Relaxed structures: Fm-3m PbTe(100) on P63/m LaBr3(11-20)

3 cells of PbTe(100) on 1 of LaBr3(11-20), with [011] along [0001]; the film is strained by +0.0% and −1.9% in the plane and +0.3% along its normal. The learned potential PET-MAD placed the film on the substrate, for up to three pairs of terminations. DFT then relaxed up to 6 Å on each side of the interface, with the rest of the substrate held and the rest of the film rigid, and the same atoms of each slab alone.

The interface (30 Br, 10 La, 21 Pb and 21 Te atoms), relaxed in r2SCAN+rVV10:
82
Lattice="4.5152 0 0 0 13.8097 0 0 0 56" pbc="T T F"
Br 3.391 11.429 6.868
Br 1.132 0.563 7.576
Br 1.131 4.007 7.838
La 3.385 2.316 8.938
La 1.127 11.553 8.875
Br 3.39 9.52 9.714
Br 3.386 13.232 10.15
Br 3.388 4.839 10.729
Br 1.131 2.053 11.021
Br 1.13 7.487 11.611
Br 1.128 11.137 12.004
La 1.129 4.603 12.851
La 3.386 9.207 12.851
Br 3.386 2.658 13.698
Br 3.386 6.309 14.112
Br 3.386 11.747 14.729
Br 1.129 8.967 14.959
Br 1.129 0.595 15.576
Br 1.129 4.247 15.991
La 3.386 2.302 16.838
La 1.129 11.508 16.838
Br 3.386 9.563 17.685
Br 3.386 13.214 18.099
Br 3.386 4.843 18.716
Br 1.129 2.062 18.946
Br 1.129 7.5 19.563
Br 1.129 11.152 19.977
La 1.129 4.603 20.824
La 3.386 9.207 20.824
Br 3.386 2.634 21.644
Br 3.386 6.312 22.07
Br 3.387 11.734 22.669
Br 1.129 8.945 22.956
Br 1.127 0.515 23.469
Br 1.128 4.275 23.935
La 3.383 2.21 24.713
La 1.129 11.455 24.759
Br 3.389 9.73 25.823
Br 3.385 13.223 26.123
Br 1.123 2.336 26.71
Te 3.363 6.433 29.566
Te 3.362 11.056 29.633
Te 3.364 1.84 29.735
Pb 1.104 8.759 29.733
Pb 1.106 4.152 29.781
Pb 1.105 13.396 29.752
Pb 3.362 6.441 32.714
Pb 3.362 11.047 32.736
Pb 3.363 1.84 32.803
Te 1.105 8.737 32.803
Te 1.105 13.341 32.819
Te 1.105 4.146 32.851
Te 3.362 1.836 36.111
Pb 1.105 4.137 36.111
Te 3.362 6.439 36.111
Pb 1.105 8.74 36.111
Te 3.362 11.042 36.111
Pb 1.105 13.344 36.111
Pb 3.362 1.836 39.375
Te 1.105 4.137 39.375
Pb 3.362 6.439 39.375
Te 1.105 8.74 39.375
Pb 3.362 11.042 39.375
Te 1.105 13.344 39.375
Te 3.362 1.836 42.638
Pb 1.105 4.137 42.638
Te 3.362 6.439 42.638
Pb 1.105 8.74 42.638
Te 3.362 11.042 42.638
Pb 1.105 13.344 42.638
Te 1.105 4.134 45.923
Te 1.105 8.737 45.923
Te 1.105 13.34 45.923
Pb 3.364 1.836 46.028
Pb 3.364 6.44 46.028
Pb 3.364 11.043 46.028
Pb 1.099 4.146 49
Pb 1.099 8.749 49
Pb 1.099 13.352 49
Te 3.357 1.837 49.159
Te 3.357 6.441 49.159
Te 3.357 11.044 49.159

The strained slab of Fm-3m PbTe(100) alone (21 Pb and 21 Te atoms), relaxed in r2SCAN+rVV10:
42
Lattice="4.5152 0 0 0 13.8097 0 0 0 33.6" pbc="T T F"
Te 3.357 1.829 7.017
Te 3.357 6.433 7.017
Te 3.357 11.036 7.017
Pb 1.098 4.134 7.175
Pb 1.098 8.738 7.175
Pb 1.098 13.341 7.175
Pb 3.364 1.828 10.151
Pb 3.364 6.431 10.151
Pb 3.364 11.034 10.151
Te 1.105 4.126 10.253
Te 1.105 8.729 10.253
Te 1.105 13.333 10.253
Te 3.362 1.827 13.535
Pb 1.105 4.128 13.535
Te 3.362 6.43 13.535
Pb 1.105 8.732 13.535
Te 3.362 11.033 13.535
Pb 1.105 13.335 13.535
Pb 3.362 1.827 16.799
Te 1.105 4.128 16.799
Pb 3.362 6.43 16.799
Te 1.105 8.732 16.799
Pb 3.362 11.033 16.799
Te 1.105 13.335 16.799
Te 3.362 1.827 20.063
Pb 1.105 4.128 20.063
Te 3.362 6.43 20.063
Pb 1.105 8.732 20.063
Te 3.362 11.033 20.063
Pb 1.105 13.335 20.063
Te 1.105 4.125 23.347
Te 1.105 8.728 23.347
Te 1.105 13.332 23.347
Pb 3.364 1.828 23.452
Pb 3.364 6.431 23.452
Pb 3.364 11.034 23.452
Pb 1.099 4.137 26.425
Pb 1.099 8.74 26.425
Pb 1.099 13.343 26.425
Te 3.357 1.829 26.583
Te 3.357 6.432 26.583
Te 3.357 11.035 26.583
